Relaxed structures: Si0.03125Ge0.96875/In0.1875Al0.8125As0.9375Sb0.0625 on Ge(110)

Each layer is strained to the substrate's lattice, and an alloy is one quasirandom cell.

Bulk In0.1875Al0.8125As0.9375Sb0.0625, strained in its (110) plane (13 Al, 15 As, 3 In and 1 Sb atoms), relaxed in r2SCAN+rVV10:
32
Lattice="7.9903 0 0 0 11.3 0 0 0 8.2743" pbc="T T T"
As 5.88 9.845 0.94
Al 3.961 0.01 1.009
As 2.014 4.228 1.048
As 5.978 4.342 0.959
Al 0.033 5.669 1.004
Al 3.963 5.69 1.016
As 2.115 9.736 1.038
In 0.034 11.248 1.091
As 3.904 1.309 3.099
Al 2.028 2.856 3.12
In 5.968 2.876 3.12
As 3.898 6.936 3.108
As 0.092 6.959 3.102
Al 2.022 8.436 3.113
In 5.967 8.45 3.117
As 0.095 1.406 3.208
Al 0.033 11.219 5.11
Al 3.964 0.014 5.192
As 2.027 4.247 5.166
Al 0.036 5.67 5.201
Al 3.964 5.695 5.184
As 2.023 9.815 5.162
As 5.971 4.364 5.256
As 5.973 9.927 5.256
Sb 0.002 1.503 7.147
As 3.979 1.41 7.241
Al 2.112 2.949 7.236
Al 5.867 2.95 7.234
As 3.98 7.048 7.226
As 0.013 7.068 7.239
Al 2.009 8.466 7.225
Al 5.978 8.458 7.22

A superlattice of the two layers (26 Al, 30 As, 62 Ge, 6 In, 2 Sb and 2 Si atoms), relaxed in r2SCAN:
128
Lattice="7.9903 0 0 0 11.3 0 0 0 32.5045" pbc="T T T"
Ge 2.024 4.318 0.938
Ge 3.998 0.03 1.001
Ge 5.967 4.305 0.952
Ge 3.998 5.74 1.045
Ge 7.987 5.691 0.989
Ge 1.971 9.935 0.952
Ge 6.019 9.92 0.967
Si 7.987 11.273 1.136
Ge 3.996 1.525 2.95
Ge 7.989 1.496 2.98
Ge 1.992 2.931 2.958
Ge 5.998 2.931 2.972
Ge 3.995 7.188 3.004
Ge 7.989 7.169 2.956
Ge 1.999 8.584 2.986
Ge 5.99 8.584 3.003
Ge 0.001 0.111 4.995
Ge 3.994 0.1 4.954
Ge 1.991 4.32 4.975
Ge 5.999 4.323 4.982
Ge 0.001 5.743 4.954
Ge 3.994 5.732 4.974
Ge 1.992 9.989 4.985
Ge 5.998 9.993 4.992
Ge 0.001 1.495 7.005
Ge 3.994 1.511 6.961
Ge 1.993 2.918 6.983
Ge 5.997 2.917 6.983
Ge 0.001 7.157 6.959
Ge 3.994 7.163 6.967
Ge 1.994 8.578 6.982
Ge 5.996 8.577 6.982
Si 0.001 0.096 8.948
Ge 3.994 0.096 8.961
Ge 1.999 4.334 8.98
Ge 5.99 4.338 8.973
Ge 0.001 5.748 8.966
Ge 3.993 5.752 8.962
Ge 1.967 10.008 8.976
Ge 6.022 10.011 8.968
Ge 7.989 1.478 10.903
Ge 3.995 7.188 10.939
Ge 3.996 1.504 10.965
Ge 1.99 2.908 10.974
Ge 6 2.909 10.958
Ge 7.989 7.162 10.967
Ge 1.989 8.588 10.979
Ge 6 8.588 10.961
Ge 7.985 0.099 12.917
Ge 5.985 4.348 12.939
Ge 3.999 5.766 12.92
Ge 4 0.107 12.979
Ge 2.004 4.366 12.951
Ge 7.985 5.762 12.975
Ge 2 9.998 12.99
Ge 5.989 9.98 12.973
Ge 0.007 1.544 14.869
Ge 2.023 2.893 14.902
Ge 5.964 2.882 14.894
Ge 2.012 8.477 14.918
Ge 5.976 8.467 14.906
Ge 3.983 1.444 15.03
Ge 0.009 7.087 15.035
Ge 3.984 7.053 14.989
In 0.048 0.008 16.918
As 5.998 4.246 16.936
As 5.915 9.833 16.927
As 1.994 4.123 17.044
Al 0.039 5.604 17.014
Al 3.958 5.587 16.979
As 2.081 9.705 17.043
Al 3.954 11.253 17.007
As 3.902 1.207 19.117
Al 2.018 2.736 19.113
In 5.972 2.763 19.096
As 3.903 6.832 19.077
As 0.091 6.857 19.119
Al 2.018 8.328 19.085
In 5.974 8.359 19.065
As 0.093 1.288 19.168
As 2.03 4.157 21.136
As 2.028 9.71 21.13
Al 0.033 11.103 21.071
As 5.968 4.266 21.223
Al 0.034 5.568 21.199
Al 3.967 5.606 21.164
As 5.971 9.818 21.22
Al 3.967 11.207 21.187
Sb 0.004 1.395 23.112
As 3.979 1.313 23.216
Al 2.112 2.847 23.194
Al 5.869 2.847 23.193
As 0.012 6.974 23.219
As 3.981 6.953 23.207
Al 2.008 8.367 23.19
Al 5.98 8.36 23.187
As 5.978 4.244 25.184
Al 0.031 5.569 25.24
As 5.884 9.755 25.174
Al 3.963 11.212 25.245
As 2.012 4.132 25.271
Al 3.963 5.589 25.262
As 2.113 9.645 25.266
In 0.036 11.165 25.359
As 3.901 1.224 27.318
Al 2.027 2.767 27.335
In 5.961 2.791 27.345
As 0.091 6.863 27.326
Al 2.024 8.329 27.322
In 5.964 8.351 27.339
As 3.899 6.828 27.36
As 0.093 1.33 27.487
As 2.022 9.719 29.346
As 2.02 4.144 29.376
Al 0.037 5.573 29.414
Al 0.04 11.126 29.379
Al 3.961 11.211 29.39
As 5.976 4.269 29.486
Al 3.962 5.602 29.452
As 5.975 9.846 29.46
As 3.986 1.348 31.402
As 0.009 7.027 31.41
Sb 0.007 1.352 31.503
Al 2.104 2.879 31.459
Al 5.884 2.871 31.472
As 3.987 7.056 31.454
Al 1.987 8.469 31.463
Al 6.003 8.46 31.477
